Relaxed structures from a DFT study of the C vacancy at the C core of the Lomer edge dislocation in SiC (F-43m)

They can include metastable forms and reference structures, such as a clean host or a free molecule. Learned potentials proposed many of the starting structures, and made any amorphous part.

The defect in the dipole's cell (C279Si280, charge +1, net moment 1 μB), relaxed in r2SCAN:
559
Lattice="15.3561 -15.482 -1.5404 15.3562 15.482 1.5401 0 0 12.3218" pbc="T T T"
Si 15.292 -13.821 0
C 13.877 -12.654 0
C 16.952 -12.726 0
Si 15.744 -9.399 0
Si 18.825 -9.444 0
Si 12.733 -9.322 0
Si 9.713 -9.22 0
C 20.43 -8.353 0
C 14.27 -8.268 0
C 17.309 -8.306 0
C 8.187 -8.199 0
C 11.255 -8.224 0
Si 6.649 -5.158 0
Si 9.725 -5.158 0
Si 12.732 -5.072 0
Si 15.731 -4.989 0
Si 18.82 -4.947 0.001
Si 21.966 -4.879 0.001
Si 25.121 -4.879 0.001
C 8.187 -4.175 0
C 5.179 -4.058 0
C 11.196 -4.058 0
C 14.163 -3.908 0
C 17.215 -3.859 0.001
C 20.341 -3.786 0.002
C 26.747 -3.787 0.002
C 23.544 -3.688 0.002
Si 7.037 -1.037 0
Si 9.338 -1.037 0
Si 4.175 -0.676 0.001
Si 12.2 -0.676 0
Si 1.122 -0.582 0.001
Si 15.253 -0.582 0.001
Si 18.358 -0.513 0.002
Si 28.729 -0.512 0.001
Si 21.547 -0.347 0.009
Si 25.54 -0.347 0.009
C 15.059 -14.906 1.541
Si 14.068 -11.567 1.542
Si 17.118 -11.633 1.541
C 18.755 -10.562 1.54
C 15.656 -10.492 1.54
C 12.67 -10.377 1.542
Si 8.187 -7.18 1.539
Si 11.266 -7.191 1.537
Si 14.285 -7.197 1.54
Si 17.323 -7.193 1.54
Si 20.434 -7.204 1.54
Si 23.544 -7.209 1.54
C 6.642 -6.177 1.539
C 9.733 -6.177 1.539
C 12.772 -6.124 1.539
C 15.785 -6.083 1.54
C 18.866 -6.074 1.54
C 21.988 -6.034 1.54
Si 8.187 -3.171 1.541
Si 5.25 -3.014 1.541
Si 11.124 -3.014 1.54
Si 14.041 -2.821 1.54
Si 17.097 -2.757 1.54
Si 20.257 -2.662 1.54
Si 26.831 -2.662 1.54
Si 23.544 -2.532 1.54
C 6.771 -2.047 1.541
C 9.604 -2.047 1.541
C 3.928 -1.758 1.541
C 12.447 -1.758 1.54
C 15.466 -1.67 1.54
C 18.562 -1.608 1.54
C 28.525 -1.608 1.54
C 21.775 -1.465 1.54
C 25.313 -1.465 1.54
Si 6.229 1.436 1.541
Si 10.146 1.435 1.541
Si 3.038 1.597 1.541
Si 13.337 1.597 1.54
Si 16.439 1.661 1.54
Si 19.485 1.757 1.54
Si 27.603 1.757 1.54
Si 22.33 2.158 1.541
Si 24.758 2.158 1.54
C 8.187 2.409 1.54
C 4.772 2.655 1.541
C 11.603 2.655 1.54
C 14.779 2.756 1.54
C 17.854 2.828 1.541
C 20.768 3.075 1.541
C 26.32 3.075 1.54
Si 6.621 5.944 1.541
Si 9.754 5.944 1.541
Si 12.906 6.038 1.541
Si 15.987 6.083 1.54
Si 18.997 6.16 1.54
Si 22.018 6.262 1.54
C 8.188 7.11 1.541
C 11.301 7.128 1.541
C 14.422 7.176 1.541
C 17.461 7.214 1.54
C 20.475 7.258 1.54
Si 18.999 10.409 1.541
Si 12.911 10.534 1.541
Si 16 10.493 1.541
C 14.516 11.623 1.541
C 17.568 11.574 1.541
Si 15.314 -13.821 3.082
C 13.913 -12.654 3.082
C 16.965 -12.726 3.081
Si 15.745 -9.398 3.081
Si 18.826 -9.443 3.08
Si 12.737 -9.322 3.082
Si 9.715 -9.219 3.081
C 20.43 -8.353 3.08
C 14.272 -8.267 3.08
C 17.311 -8.305 3.08
C 8.187 -8.2 3.076
C 11.259 -8.223 3.072
Si 6.649 -5.16 3.08
Si 9.726 -5.16 3.08
Si 12.733 -5.073 3.079
Si 15.731 -4.989 3.08
Si 18.82 -4.947 3.08
Si 21.966 -4.879 3.08
Si 25.121 -4.879 3.08
C 8.187 -4.177 3.08
C 5.179 -4.059 3.08
C 11.196 -4.059 3.08
C 14.163 -3.908 3.08
C 17.215 -3.859 3.08
C 20.341 -3.786 3.079
C 26.747 -3.787 3.079
C 23.544 -3.688 3.079
Si 7.037 -1.037 3.081
Si 9.338 -1.037 3.081
Si 4.175 -0.676 3.081
Si 12.2 -0.676 3.081
Si 1.122 -0.582 3.08
Si 15.253 -0.582 3.08
Si 18.358 -0.513 3.079
Si 28.73 -0.513 3.079
Si 21.547 -0.347 3.072
Si 25.54 -0.347 3.072
C 5.894 0.377 3.081
C 10.481 0.377 3.081
C 2.793 0.515 3.081
C 13.581 0.515 3.081
C 16.672 0.576 3.081
C 19.773 0.678 3.08
C 27.314 0.678 3.08
C 22.732 1.108 3.07
C 24.355 1.108 3.069
Si 8.187 3.576 3.081
Si 4.904 3.761 3.081
Si 11.471 3.76 3.081
Si 14.613 3.849 3.081
Si 17.663 3.915 3.082
Si 20.606 4.098 3.092
Si 26.48 4.098 3.092
C 6.595 4.782 3.081
C 9.78 4.782 3.081
C 12.976 4.92 3.081
C 16.075 4.989 3.08
C 19.061 5.105 3.082
C 22.037 5.229 3.063
C 25.05 5.229 3.063
Si 11.297 8.277 3.081
Si 14.408 8.288 3.08
Si 17.446 8.285 3.08
Si 20.464 8.291 3.078
C 9.743 9.448 3.081
C 12.865 9.407 3.081
C 15.946 9.398 3.08
C 18.959 9.358 3.079
Si 14.635 12.725 3.081
Si 17.69 12.661 3.08
C 16.265 13.812 3.081
Si 23.543 4.222 3.165
C 15.066 -14.907 4.621
Si 14.076 -11.565 4.622
Si 17.123 -11.632 4.621
C 18.758 -10.561 4.621
C 15.663 -10.49 4.621
C 12.677 -10.376 4.622
Si 8.187 -7.182 4.62
Si 11.268 -7.191 4.617
Si 14.287 -7.196 4.62
Si 17.324 -7.193 4.62
Si 20.434 -7.204 4.62
Si 23.544 -7.208 4.62
C 6.642 -6.179 4.619
C 9.733 -6.179 4.619
C 12.773 -6.124 4.617
C 15.786 -6.083 4.62
C 18.867 -6.074 4.62
C 21.988 -6.034 4.62
Si 8.187 -3.173 4.621
Si 5.251 -3.016 4.621
Si 11.124 -3.016 4.621
Si 14.04 -2.822 4.62
Si 17.096 -2.758 4.62
Si 20.256 -2.662 4.617
Si 26.832 -2.662 4.617
Si 23.544 -2.533 4.618
C 6.771 -2.048 4.621
C 9.603 -2.048 4.621
C 3.929 -1.759 4.621
C 12.446 -1.759 4.621
C 15.465 -1.671 4.62
C 18.561 -1.608 4.619
C 28.526 -1.608 4.619
C 21.775 -1.466 4.613
C 25.312 -1.466 4.613
Si 6.233 1.436 4.621
Si 10.142 1.436 4.621
Si 3.046 1.597 4.621
Si 13.329 1.597 4.621
Si 16.417 1.661 4.622
Si 19.436 1.757 4.625
Si 27.652 1.757 4.625
Si 22.248 2.079 4.644
Si 24.839 2.079 4.643
C 8.187 2.409 4.621
C 4.777 2.655 4.621
C 11.598 2.655 4.621
C 14.766 2.756 4.621
C 17.818 2.828 4.622
C 20.702 3.047 4.625
C 26.385 3.046 4.625
Si 6.621 5.944 4.621
Si 9.754 5.944 4.621
Si 12.905 6.038 4.621
Si 15.986 6.084 4.621
Si 18.994 6.161 4.622
Si 22.015 6.263 4.622
C 8.188 7.111 4.621
C 11.301 7.129 4.621
C 14.42 7.176 4.62
C 17.458 7.215 4.62
C 20.472 7.259 4.612
Si 18.998 10.409 4.619
Si 12.911 10.534 4.62
Si 16 10.493 4.62
C 14.516 11.623 4.62
C 17.568 11.574 4.62
C 23.544 3.303 4.687
Si 15.316 -13.821 6.161
C 13.916 -12.654 6.161
C 16.968 -12.725 6.161
Si 15.749 -9.396 6.161
Si 18.828 -9.442 6.161
Si 12.74 -9.318 6.161
Si 9.732 -9.201 6.161
C 20.432 -8.352 6.161
C 14.276 -8.265 6.161
C 17.313 -8.304 6.161
C 8.187 -8.196 6.161
C 11.271 -8.208 6.161
Si 6.649 -5.162 6.161
Si 9.726 -5.162 6.161
Si 12.731 -5.076 6.161
Si 15.731 -4.989 6.161
Si 18.82 -4.947 6.159
Si 21.966 -4.879 6.16
Si 25.122 -4.879 6.16
C 8.187 -4.179 6.161
C 5.179 -4.061 6.161
C 11.195 -4.061 6.161
C 14.162 -3.91 6.161
C 17.214 -3.859 6.16
C 20.34 -3.787 6.158
C 26.747 -3.787 6.158
C 23.544 -3.689 6.158
Si 7.037 -1.038 6.161
Si 9.337 -1.038 6.161
Si 4.177 -0.677 6.161
Si 12.197 -0.677 6.161
Si 1.127 -0.584 6.161
Si 15.248 -0.584 6.161
Si 18.352 -0.517 6.162
Si 28.735 -0.517 6.161
Si 21.546 -0.373 6.164
Si 25.542 -0.373 6.163
C 5.896 0.377 6.161
C 10.479 0.377 6.161
C 2.798 0.514 6.161
C 13.577 0.514 6.161
C 16.665 0.575 6.161
C 19.761 0.672 6.162
C 27.326 0.672 6.162
C 22.725 1.055 6.166
C 24.362 1.055 6.166
Si 8.187 3.576 6.161
Si 4.907 3.761 6.161
Si 11.468 3.761 6.161
Si 14.607 3.85 6.161
Si 17.655 3.917 6.163
Si 20.605 4.1 6.166
Si 26.482 4.1 6.166
Si 23.544 4.294 6.192
C 6.596 4.783 6.161
C 9.779 4.783 6.161
C 12.972 4.921 6.161
C 16.068 4.992 6.161
C 19.054 5.107 6.162
C 22.013 5.267 6.164
C 25.074 5.267 6.164
Si 11.297 8.278 6.161
Si 14.407 8.289 6.161
Si 17.444 8.286 6.16
Si 20.463 8.291 6.157
C 9.743 9.448 6.16
C 12.864 9.408 6.16
C 15.945 9.399 6.16
C 18.958 9.358 6.157
Si 14.635 12.724 6.16
Si 17.691 12.659 6.161
C 16.266 13.811 6.161
C 15.066 -14.907 7.701
Si 14.076 -11.565 7.7
Si 17.124 -11.632 7.701
C 18.759 -10.561 7.701
C 15.663 -10.49 7.701
C 12.677 -10.375 7.7
Si 8.187 -7.182 7.702
Si 11.268 -7.191 7.705
Si 14.287 -7.196 7.702
Si 17.325 -7.192 7.702
Si 20.435 -7.203 7.702
Si 23.544 -7.207 7.701
C 6.642 -6.179 7.704
C 9.733 -6.179 7.703
C 12.773 -6.124 7.705
C 15.786 -6.082 7.702
C 18.867 -6.072 7.702
C 21.988 -6.033 7.701
Si 8.187 -3.173 7.701
Si 5.251 -3.016 7.701
Si 11.124 -3.016 7.701
Si 14.039 -2.823 7.701
Si 17.094 -2.759 7.701
Si 20.253 -2.669 7.701
Si 26.834 -2.67 7.701
Si 23.544 -2.541 7.701
C 6.771 -2.049 7.701
C 9.603 -2.049 7.701
C 3.93 -1.759 7.701
C 12.445 -1.759 7.701
C 15.463 -1.672 7.701
C 18.558 -1.612 7.701
C 28.529 -1.612 7.701
C 21.769 -1.485 7.701
C 25.319 -1.485 7.701
Si 6.234 1.436 7.701
Si 10.141 1.436 7.701
Si 3.048 1.597 7.701
Si 13.327 1.597 7.701
Si 16.415 1.661 7.701
Si 19.435 1.756 7.701
Si 27.653 1.756 7.701
Si 22.252 2.078 7.701
Si 24.835 2.078 7.701
C 8.187 2.408 7.701
C 4.778 2.655 7.701
C 11.596 2.655 7.701
C 14.763 2.756 7.701
C 17.815 2.828 7.701
C 20.702 3.044 7.701
C 26.385 3.044 7.701
C 23.544 3.31 7.701
Si 6.622 5.945 7.702
Si 9.753 5.945 7.701
Si 12.903 6.039 7.701
Si 15.982 6.085 7.701
Si 18.991 6.164 7.701
Si 21.999 6.281 7.701
C 8.188 7.111 7.701
C 11.299 7.13 7.701
C 14.418 7.178 7.701
C 17.454 7.217 7.701
C 20.46 7.274 7.701
Si 19 10.406 7.701
Si 12.911 10.534 7.7
Si 16 10.493 7.701
C 14.517 11.623 7.7
C 17.569 11.572 7.701
Si 15.314 -13.821 9.241
C 13.913 -12.654 9.24
C 16.965 -12.726 9.241
Si 15.746 -9.398 9.242
Si 18.826 -9.443 9.242
Si 12.737 -9.321 9.24
Si 9.715 -9.219 9.241
C 20.431 -8.353 9.242
C 14.273 -8.266 9.242
C 17.311 -8.305 9.242
C 8.187 -8.2 9.246
Si 6.649 -5.16 9.243
Si 9.726 -5.16 9.242
Si 12.732 -5.073 9.243
Si 15.731 -4.989 9.242
Si 18.82 -4.947 9.243
Si 21.966 -4.879 9.243
Si 25.122 -4.879 9.243
C 8.187 -4.177 9.242
C 5.179 -4.059 9.242
C 11.196 -4.059 9.242
C 14.162 -3.908 9.243
C 17.214 -3.859 9.243
C 20.34 -3.787 9.245
C 26.747 -3.787 9.245
C 23.544 -3.689 9.244
Si 7.037 -1.038 9.241
Si 9.337 -1.038 9.241
Si 4.177 -0.677 9.242
Si 12.197 -0.677 9.241
Si 1.127 -0.584 9.242
Si 15.248 -0.584 9.241
Si 18.352 -0.517 9.241
Si 28.735 -0.517 9.241
Si 21.546 -0.373 9.239
Si 25.542 -0.373 9.239
C 5.896 0.377 9.241
C 10.479 0.377 9.242
C 2.797 0.515 9.242
C 13.577 0.515 9.241
C 16.665 0.575 9.241
C 19.761 0.672 9.241
C 27.326 0.672 9.241
C 22.725 1.055 9.237
C 24.362 1.055 9.237
Si 8.187 3.577 9.242
Si 4.907 3.761 9.242
Si 11.468 3.761 9.242
Si 14.607 3.85 9.241
Si 17.655 3.917 9.24
Si 20.606 4.1 9.237
Si 26.482 4.1 9.237
Si 23.544 4.294 9.21
C 6.596 4.783 9.242
C 9.779 4.783 9.242
C 12.972 4.921 9.242
C 16.068 4.992 9.241
C 19.054 5.107 9.241
C 22.013 5.267 9.238
C 25.074 5.267 9.238
Si 11.296 8.279 9.242
Si 14.406 8.29 9.242
Si 17.444 8.286 9.242
Si 20.463 8.291 9.245
C 9.743 9.449 9.242
C 12.864 9.409 9.242
C 15.945 9.4 9.242
C 18.958 9.358 9.245
Si 14.637 12.723 9.242
Si 17.692 12.659 9.242
C 16.268 13.81 9.242
C 11.259 -8.222 9.25
C 23.544 3.303 10.715
C 15.058 -14.905 10.782
Si 14.068 -11.567 10.78
Si 17.118 -11.633 10.782
C 18.755 -10.562 10.782
C 15.657 -10.492 10.782
C 12.67 -10.377 10.781
Si 8.187 -7.18 10.783
Si 11.266 -7.191 10.785
Si 14.285 -7.197 10.782
Si 17.323 -7.193 10.782
Si 20.434 -7.204 10.782
Si 23.544 -7.208 10.782
C 6.642 -6.177 10.783
C 9.733 -6.177 10.783
C 12.772 -6.124 10.784
C 15.785 -6.083 10.782
C 18.866 -6.074 10.783
C 21.988 -6.034 10.783
Si 8.187 -3.171 10.782
Si 5.25 -3.014 10.782
Si 11.124 -3.014 10.782
Si 14.04 -2.821 10.782
Si 17.096 -2.757 10.783
Si 20.256 -2.662 10.786
Si 26.832 -2.662 10.786
Si 23.544 -2.533 10.785
C 6.771 -2.047 10.782
C 9.604 -2.047 10.782
C 3.929 -1.758 10.782
C 12.446 -1.758 10.782
C 15.465 -1.67 10.783
C 18.561 -1.608 10.784
C 28.526 -1.608 10.784
C 21.775 -1.466 10.789
C 25.312 -1.466 10.789
Si 6.233 1.436 10.782
Si 10.142 1.436 10.782
Si 3.046 1.598 10.782
Si 13.329 1.598 10.782
Si 16.417 1.661 10.781
Si 19.436 1.757 10.778
Si 27.652 1.757 10.777
Si 22.248 2.079 10.759
Si 24.839 2.079 10.759
C 8.187 2.409 10.782
C 4.777 2.655 10.782
C 11.598 2.655 10.782
C 14.766 2.756 10.782
C 17.818 2.828 10.781
C 20.702 3.047 10.778
C 26.385 3.047 10.778
Si 6.621 5.945 10.782
Si 9.754 5.945 10.782
Si 12.905 6.039 10.782
Si 15.985 6.084 10.782
Si 18.994 6.161 10.78
Si 22.016 6.263 10.781
C 8.188 7.111 10.782
C 11.3 7.129 10.782
C 14.42 7.177 10.782
C 17.458 7.216 10.782
C 20.472 7.26 10.79
Si 18.999 10.409 10.784
Si 12.911 10.534 10.784
Si 16 10.493 10.783
C 14.517 11.623 10.783
C 17.568 11.574 10.783
Si 23.544 4.222 12.237
C 5.894 0.377 12.322
C 10.481 0.377 12.322
C 2.793 0.515 12.322
C 13.581 0.515 12.322
C 16.673 0.576 12.322
C 19.774 0.678 12.323
C 27.314 0.678 12.322
C 22.733 1.108 12.333
C 24.355 1.107 12.333
Si 8.187 3.576 12.322
Si 4.904 3.761 12.322
Si 11.471 3.76 12.322
Si 14.613 3.849 12.322
Si 17.664 3.915 12.32
Si 20.607 4.098 12.311
Si 26.481 4.098 12.311
C 6.594 4.782 12.322
C 9.78 4.782 12.322
C 12.976 4.92 12.322
C 16.074 4.99 12.323
C 19.061 5.105 12.321
C 22.037 5.229 12.34
C 25.05 5.23 12.34
Si 11.297 8.278 12.323
Si 14.408 8.289 12.323
Si 17.446 8.285 12.323
Si 20.464 8.291 12.325
C 9.743 9.448 12.323
C 12.865 9.408 12.323
C 15.946 9.399 12.323
C 18.959 9.358 12.324
Si 14.635 12.725 12.323
Si 17.691 12.661 12.323
C 16.266 13.812 12.323
